Relaxed structures: Fm-3m TiC(100) on P63/mmc WB2(10-12)

5 cells of TiC(100) on 1 of WB2(10-12), with [011] along [1-210]; the film is strained by −1.7% and −2.8% in the plane and +1.2% along its normal. The learned potential PET-MAD placed the film on the substrate, for up to three pairs of terminations. DFT then relaxed up to 6 Å on each side of the interface, with the rest of the substrate held and the rest of the film rigid, and the same atoms of each slab alone.

The interface (40 B, 30 C, 30 Ti and 20 W atoms), relaxed in r2SCAN+rVV10:
120
Lattice="3.0059 0 0 0 14.8714 0 0 0 38.4" pbc="T T F"
W 3.004 12.552 7.09
B 1.503 14.205 7.127
B 0 14.77 7.558
B 1.503 3.631 7.714
W 0.002 5.317 7.878
B 1.504 7.039 7.889
B 0 10.489 7.952
B 1.502 11.232 8.166
W 1.505 1.434 8.314
B 0.001 3.16 8.355
B 0.001 7.454 8.578
W 1.506 9.157 9.047
W 1.502 13.333 9.347
B 0 0.204 9.559
B 3.005 4.426 9.931
B 1.503 11.259 10.135
W 1.503 6.189 10.151
B 1.503 0.523 10.384
B 0.001 7.949 10.361
W 3.005 2.32 10.674
B 3.005 12.156 10.678
B 1.502 4.088 10.926
B 1.503 8.265 11.197
W 0.001 10.061 11.455
W 0 14.218 11.776
B 1.503 1.136 12.017
B 1.503 5.311 12.309
B 0 12.136 12.537
W 0 7.079 12.575
B 0 1.44 12.83
B 1.503 8.875 12.83
W 1.503 3.236 13.085
B 1.503 13.051 13.122
B 0 5.004 13.35
B 0 9.163 13.611
W 1.503 10.967 13.851
W 1.503 0.286 14.238
B 0 2.052 14.502
B 0 6.191 14.745
W 1.503 7.952 14.967
B 1.503 13.065 14.97
B 0 9.774 15.21
B 1.503 2.362 15.381
W 0 4.121 15.56
B 0 13.97 15.585
B 1.503 5.881 15.751
B 1.503 10.056 15.996
W 0 11.851 16.222
W 0 1.2 16.747
B 1.503 2.962 17.11
B 1.503 7.114 17.141
W 0 8.847 17.294
B 0 13.933 17.412
B 1.503 10.475 17.734
B 0 3.305 17.912
B 0 6.777 17.941
W 1.503 5.103 18.106
B 1.503 14.788 18.189
B 0 10.909 18.271
W 1.503 12.562 18.556
C 1.503 14.413 19.825
C 1.503 5.49 20.204
Ti 0 1.128 20.281
Ti 0 7.079 20.318
C 1.503 2.52 20.369
Ti 0 3.992 20.44
C 1.503 8.579 20.352
Ti 0 10.077 20.489
C 1.503 11.644 20.554
Ti 0 13.076 20.726
C 0 1.077 22.514
C 0 4.065 22.541
Ti 1.503 5.559 22.546
C 0 7.04 22.506
Ti 1.503 2.568 22.583
Ti 1.503 8.528 22.593
C 0 10.026 22.603
Ti 1.503 11.515 22.686
C 0 13.046 22.717
Ti 1.503 14.527 22.778
C 1.503 5.567 24.742
Ti 0 1.136 24.826
C 1.503 2.601 24.762
Ti 0 4.087 24.762
Ti 0 7.043 24.769
C 1.503 8.527 24.763
Ti 0 10.013 24.801
C 1.503 11.512 24.815
C 1.503 14.509 24.812
Ti 0 12.995 24.857
C 0.001 1.107 26.981
Ti 1.502 2.597 26.968
C 0.001 4.082 26.981
Ti 1.502 5.571 26.968
C 0.001 7.056 26.981
Ti 1.502 8.545 26.968
C 0.001 10.03 26.981
Ti 1.502 11.52 26.968
C 0.001 13.005 26.981
Ti 1.502 14.494 26.968
Ti 0.001 1.11 29.134
Ti 0.001 4.084 29.134
Ti 0.001 7.059 29.134
Ti 0.001 10.033 29.134
Ti 0.001 13.007 29.134
C 1.502 2.595 29.155
C 1.502 5.569 29.155
C 1.502 8.543 29.155
C 1.502 11.517 29.155
C 1.502 14.492 29.155
Ti 1.503 2.596 31.25
Ti 1.503 5.57 31.25
Ti 1.503 8.544 31.25
Ti 1.503 11.519 31.25
Ti 1.503 14.493 31.25
C 0.001 1.109 31.36
C 0.001 4.083 31.36
C 0.001 7.057 31.36
C 0.001 10.031 31.36
C 0.001 13.006 31.36

The strained slab of Fm-3m TiC(100) alone (30 C and 30 Ti atoms), relaxed in r2SCAN+rVV10:
60
Lattice="3.0059 0 0 0 14.8714 0 0 0 24" pbc="T T F"
C 1.504 2.551 6.5
C 1.504 5.526 6.5
C 1.504 8.5 6.5
C 1.504 11.474 6.5
C 1.504 14.448 6.5
Ti 0.001 1.064 6.612
Ti 0.001 4.038 6.612
Ti 0.001 7.012 6.612
Ti 0.001 9.987 6.612
Ti 0.001 12.961 6.612
C 0.001 1.064 8.711
C 0.001 4.038 8.711
C 0.001 7.012 8.711
C 0.001 9.987 8.71
C 0.001 12.961 8.71
Ti 1.504 2.551 8.751
Ti 1.504 5.525 8.751
Ti 1.504 8.5 8.751
Ti 1.504 11.474 8.751
Ti 1.504 14.448 8.751
Ti 0.001 1.064 10.915
C 1.504 2.551 10.898
Ti 0.001 4.038 10.915
C 1.504 5.525 10.898
Ti 0.001 7.012 10.915
C 1.504 8.499 10.898
Ti 0.001 9.987 10.915
C 1.504 11.474 10.898
Ti 0.001 12.961 10.915
C 1.504 14.448 10.898
C 0.002 1.062 13.099
Ti 1.503 2.552 13.086
C 0.002 4.037 13.099
Ti 1.503 5.526 13.086
C 0.002 7.011 13.099
Ti 1.503 8.5 13.086
C 0.002 9.985 13.099
Ti 1.503 11.475 13.086
C 0.002 12.96 13.099
Ti 1.503 14.449 13.086
Ti 0.002 1.065 15.252
C 1.503 2.55 15.273
Ti 0.002 4.039 15.252
C 1.503 5.524 15.273
Ti 0.002 7.014 15.252
C 1.503 8.498 15.273
Ti 0.002 9.988 15.252
C 1.503 11.472 15.273
Ti 0.002 12.962 15.252
C 1.503 14.447 15.273
Ti 1.504 2.551 17.368
Ti 1.504 5.525 17.368
Ti 1.504 8.499 17.368
Ti 1.504 11.474 17.368
Ti 1.504 14.448 17.368
C 0.002 1.064 17.478
C 0.002 4.038 17.478
C 0.002 7.012 17.478
C 0.002 9.987 17.478
C 0.002 12.961 17.478
